Crystal record: CsAuF5 (C2/m)

This crystal was modelled from FrAgF5 (C2/m; itself a constructed crystal) by replacing Fr by Cs, then replacing Ag by Au.

PBEsol: plane-wave DFT (our DFT code), gave the structure
HSE06: hybrid DFT (our DFT code), relaxed for itself
PET-MAD-S 1.6: machine-learned potential, relaxed for itself

Computing times, on virtual CPUs of a shared AMD EPYC server
Method | k-points | One run
PBEsol (our DFT code) | 11×11×7 | 1.7 min on 1 CPU
MS1 (VASP) | 11×11×7 | not given
r2SCAN (our DFT code) | 11×11×7 | 84 s on 1 CPU
HSE06 (our DFT code) | 9×9×6 | 92 s on 8 CPUs
HISS (our DFT code) | 9×9×6 | 67 s on 8 CPUs
HSE06 (VASP) | 10×10×6 | not given
PET-MAD-S 1.6 | n/a | under 1 s on 1 CPU
One run is the wall time to compute the 7-atom cell from scratch, at fixed geometry with those k-points, plus any analysis of its bands, orbitals and charges, which differs between methods. HSE06 (VASP) takes its exact exchange from every second k-point along each axis.

The cell's proportions changed by 23% as it relaxed. A machine-learned potential finds that this structure, once disturbed, distorts and gains at least 28 meV per atom. HSE06 tends to make a metal's bands too wide and its moments too large, so a GGA is often nearer to measurement. The density of states is a broadened average over interpolated bands, and can be 20% or more from the value at the Fermi level itself.

Formation energy (eV/atom): PBEsol gives −1.640, HSE06 gives −1.590, PET-MAD-S 1.6 gives −1.821
Volume per atom (Å³): PBEsol gives 18.62, HSE06 gives 19.74, PET-MAD-S 1.6 gives 18.08
Bulk modulus (GPa): PBEsol gives 18, PET-MAD-S 1.6 gives 23
Density of states at E_F (states/eV per atom): PBEsol gives 0.06, HSE06 gives 0.05

It has no band gap in PBEsol, and the states at the Fermi level are mainly F p and Au d. It has none in HSE06 or HISS either. Local-orbital vdW-DF in the program SIESTA has no result, as it relaxes the crystal to another structure.

At 0 K, PBEsol finds no imaginary vibration at the zone centre, though PET-MAD-S 1.6 finds it unstable, with imaginary vibration in a supercell of 56 atoms (down to 227i cm⁻¹).

The crystal is monoclinic (C2/m). Its primitive cell in fractional coordinates:
a, b, c = 5.539, 5.539, 6.701 Å; α, β, γ = 115.51°, 115.51°, 45.83°
F 0 0 0.5
F 0.3678 0.3678 0.6314
F 0.6322 0.6322 0.3686
F 0.341 0.341 0.1943
F 0.659 0.659 0.8057
Au 0.5 0.5 0.5
Cs 0 0 0